Relaxed structures: Fm-3m NbN(100) on Pnma YScO3(001)

9 cells of NbN(100) on 2 of YScO3(001), with [02-1] along [110]; the film is strained by +4.5% and −1.2% in the plane and −0.3% along its normal. The learned potential PET-MAD placed the film on the substrate, for up to three pairs of terminations. DFT then relaxed up to 6 Å on each side of the interface, with the rest of the substrate held and the rest of the film rigid, and the same atoms of each slab alone.

The strained slab of Fm-3m NbN(100) alone (54 N and 54 Nb atoms), relaxed in r2SCAN+rVV10:
108
Lattice="5.7148 7.8883 0 -5.7148 7.8883 0 0 0 25.6" pbc="T T F"
N -4.271 8.729 7.132
N -0.453 3.489 7.176
N 2.084 5.225 7.184
N -2.387 6.088 7.233
N 4.582 7.031 7.227
N -1.794 10.508 7.188
N 0.804 12.276 7.186
N 0.114 7.912 7.291
N 2.613 9.682 7.383
Nb -0.684 1.284 7.507
Nb 1.782 3.02 7.475
Nb -2.588 3.89 7.534
Nb -0.072 5.665 7.519
Nb -4.594 6.539 7.496
Nb 2.362 7.386 7.55
Nb -2.094 8.224 7.518
Nb 0.336 10.179 7.513
Nb -1.373 12.721 7.509
Nb 1.853 5.415 9.436
Nb -4.516 8.883 9.395
Nb 0.537 12.348 9.438
N 1.62 3.175 9.534
Nb -0.714 3.567 9.459
Nb -2.555 6.323 9.498
Nb 4.313 7.104 9.463
Nb -0.145 7.925 9.516
Nb -1.823 10.674 9.469
N -0.965 1.367 9.623
N -2.92 4.131 9.572
N -0.365 5.737 9.614
N -4.819 6.666 9.561
N 2.12 7.624 9.624
N -2.311 8.54 9.581
Nb 2.603 9.811 9.6
N 0.378 10.103 9.58
N -1.662 12.849 9.6
N 2.029 5.195 11.648
N -4.315 8.777 11.629
N -0.568 3.546 11.687
N -2.418 6.129 11.698
N 4.516 7.044 11.687
N 0.074 7.968 11.709
N -1.774 10.532 11.675
N 0.726 12.355 11.655
Nb -0.742 1.306 11.844
Nb 1.722 3.036 11.808
Nb -2.814 3.889 11.755
Nb -0.126 5.715 11.819
Nb -4.605 6.619 11.797
Nb 2.282 7.356 11.808
Nb -2.128 8.33 11.768
N 2.701 9.561 11.754
Nb 0.528 10.155 11.791
Nb -1.456 12.701 11.807
N 1.419 3.277 13.894
Nb -0.804 3.715 13.894
Nb 1.736 5.468 13.894
N -0.486 5.906 13.894
Nb -2.708 6.344 13.894
Nb 4.276 7.221 13.894
N 2.054 7.659 13.894
Nb -0.169 8.097 13.894
N -2.391 8.536 13.894
Nb -4.613 8.974 13.894
N 4.594 9.412 13.894
Nb 2.371 9.85 13.894
N 0.149 10.289 13.894
Nb -2.074 10.727 13.894
N 2.689 12.041 13.894
Nb 0.466 12.48 13.894
N -1.756 12.918 13.894
N 0.784 14.671 13.894
N -0.799 3.718 16.049
N 1.741 5.471 16.049
N -2.704 6.348 16.049
N 4.281 7.224 16.049
N -0.164 8.101 16.049
N -4.609 8.977 16.049
N 2.376 9.854 16.049
N -2.069 10.73 16.049
N 0.471 12.483 16.049
Nb 1.425 3.28 16.214
Nb -0.48 5.91 16.214
Nb 2.06 7.662 16.214
Nb -2.385 8.539 16.214
Nb 4.6 9.415 16.214
Nb 0.155 10.292 16.214
Nb 2.695 12.045 16.214
Nb -1.75 12.921 16.214
Nb 0.79 14.674 16.214
Nb -0.795 3.722 18.134
Nb 1.745 5.475 18.134
Nb -2.7 6.352 18.134
Nb 4.285 7.228 18.134
Nb -0.16 8.105 18.134
Nb -4.605 8.981 18.134
Nb 2.38 9.858 18.134
Nb -2.065 10.734 18.134
Nb 0.475 12.487 18.134
N 1.428 3.284 18.4
N -0.477 5.913 18.4
N 2.063 7.666 18.4
N -2.381 8.543 18.4
N 4.603 9.419 18.4
N 0.159 10.296 18.4
N 2.698 12.049 18.4
N -1.746 12.925 18.4
N 0.794 14.678 18.4
